Relaxed surfaces of Na2Ca2SiTe (R-3m)

Miller indices refer to the conventional cell with roughly a = 5.0 Å, c = 24.8 Å. A slab's termination, or an adsorbate's site, needn't be the most stable one. Unless it was free, the lattice is the bulk crystal's, which may come from another functional.

A (11-20) slab with H added as an adsorbate (8 Ca, 1 H, 8 Na, 4 Si and 4 Te atoms, net moment 1 μB), relaxed in r2SCAN+rVV10 with the first 12 atoms held:
25
Lattice="8.7083 0 0 2.9028 8.441 0 0 0 22.5616" pbc="T T F"
Na 8.822 2.898 6.068
Te 5.806 4.22 6.129
Na 2.789 5.543 6.068
Si 0 0 6.544
Ca 6.027 1.094 6.473
Ca 5.584 7.347 6.473
Si 4.354 0 8.665
Na 4.337 3.19 8.673
Te 1.451 4.22 8.701
Na 7.275 5.251 8.673
Ca 1.417 1.091 8.882
Ca 10.194 7.35 8.882
Ca 5.875 1.069 11.188
Ca 5.736 7.371 11.187
Te 5.805 4.22 11.319
Si 0 0 11.352
Na 8.755 3.14 11.386
Na 2.855 5.301 11.387
Si 4.353 -0.001 13.501
Ca 1.441 0.99 13.847
Na 4.306 2.977 13.813
Na 7.302 5.464 13.814
Ca 10.167 7.45 13.844
Te 10.158 4.219 13.922
H 11.607 8.439 15.105

A (11-20) slab with H added as an adsorbate (8 Ca, 1 H, 8 Na, 4 Si and 4 Te atoms, net moment 0.5 μB), relaxed in r2SCAN+rVV10 with the first 12 atoms held:
25
Lattice="8.7083 0 0 2.9028 8.441 0 0 0 22.5616" pbc="T T F"
Na 8.822 2.898 6.068
Te 5.806 4.22 6.129
Na 2.789 5.543 6.068
Si 0 0 6.544
Ca 6.027 1.094 6.473
Ca 5.584 7.347 6.473
Si 4.354 0 8.665
Na 4.337 3.19 8.673
Te 1.451 4.22 8.701
Na 7.275 5.251 8.673
Ca 1.417 1.091 8.882
Ca 10.194 7.35 8.882
Ca 5.814 1.105 11.143
Ca 5.787 7.344 11.135
Na 2.898 5.232 11.348
Si 0.011 0.002 11.403
Na 8.732 3.213 11.366
Te 5.819 4.217 11.356
Si 7.283 8.401 13.526
Ca 1.661 1.083 13.572
Ca 10.081 7.331 13.653
Na 4.462 2.961 13.926
Te 1.504 4.199 13.95
Na 7.231 5.419 13.955
H 3.739 0.668 14.762

A (11-20) slab with H added as an adsorbate (8 Ca, 1 H, 8 Na, 4 Si and 4 Te atoms, net moment 0.9 μB), relaxed in r2SCAN+rVV10 with the first 12 atoms held:
25
Lattice="8.7083 0 0 2.9028 8.441 0 0 0 22.5616" pbc="T T F"
Na 8.822 2.898 6.068
Te 5.806 4.22 6.129
Na 2.789 5.543 6.068
Si 0 0 6.544
Ca 6.027 1.094 6.473
Ca 5.584 7.347 6.473
Si 4.354 0 8.665
Na 4.337 3.19 8.673
Te 1.451 4.22 8.701
Na 7.275 5.251 8.673
Ca 1.417 1.091 8.882
Ca 10.194 7.35 8.882
Ca 5.883 1.074 11.15
Ca 5.766 7.342 11.166
Te 5.785 4.21 11.343
Si 0.015 0.007 11.377
Na 8.74 3.157 11.383
Na 2.858 5.304 11.394
Si 4.316 0.014 13.484
Ca 10.044 7.449 13.769
Ca 1.416 1.022 13.865
Na 4.316 2.996 13.901
Te 10.125 4.243 13.917
Na 7.227 5.474 13.867
H 7.83 7.936 14.809

A (11-20) slab with H added as an adsorbate (8 Ca, 1 H, 8 Na, 4 Si and 4 Te atoms, net moment 1 μB), relaxed in r2SCAN+rVV10 with the first 12 atoms held:
25
Lattice="8.7083 0 0 2.9028 8.441 0 0 0 22.5616" pbc="T T F"
Na 8.822 2.898 6.068
Te 5.806 4.22 6.129
Na 2.789 5.543 6.068
Si 0 0 6.544
Ca 6.027 1.094 6.473
Ca 5.584 7.347 6.473
Si 4.354 0 8.665
Na 4.337 3.19 8.673
Te 1.451 4.22 8.701
Na 7.275 5.251 8.673
Ca 1.417 1.091 8.882
Ca 10.194 7.35 8.882
Ca 5.805 1.059 11.143
Ca 5.805 7.386 11.176
Na 8.725 3.149 11.402
Te 5.806 4.217 11.402
Na 2.885 5.294 11.385
Si 2.906 8.439 11.406
Si 4.4 0.02 13.56
H 5.999 7.597 13.607
Ca 1.525 1.056 13.809
Te 1.468 4.239 13.919
Na 7.314 5.478 13.93
Ca 10.164 7.412 13.855
Na 4.332 2.988 13.985

A (11-20) slab (8 Ca, 8 Na, 4 Si and 4 Te atoms), relaxed in r2SCAN+rVV10 with the first 12 atoms held:
24
Lattice="8.7083 0 0 2.9028 8.441 0 0 0 22.5616" pbc="T T F"
Na 8.822 2.898 6.068
Te 5.806 4.22 6.129
Na 2.789 5.543 6.068
Si 0 0 6.544
Ca 6.027 1.094 6.473
Ca 5.584 7.347 6.473
Si 4.354 0 8.665
Na 4.337 3.19 8.673
Te 1.451 4.22 8.701
Na 7.275 5.251 8.673
Ca 1.417 1.091 8.882
Ca 10.194 7.35 8.882
Ca 5.77 1.089 11.186
Ca 5.841 7.352 11.185
Si 0 0 11.401
Na 8.691 3.186 11.392
Te 5.805 4.22 11.362
Na 2.92 5.254 11.392
Si 4.353 -0.001 13.532
Ca 1.673 1.09 13.599
Ca 9.935 7.349 13.596
Te 10.158 4.219 13.938
Na 4.464 2.905 13.993
Na 7.144 5.536 13.994
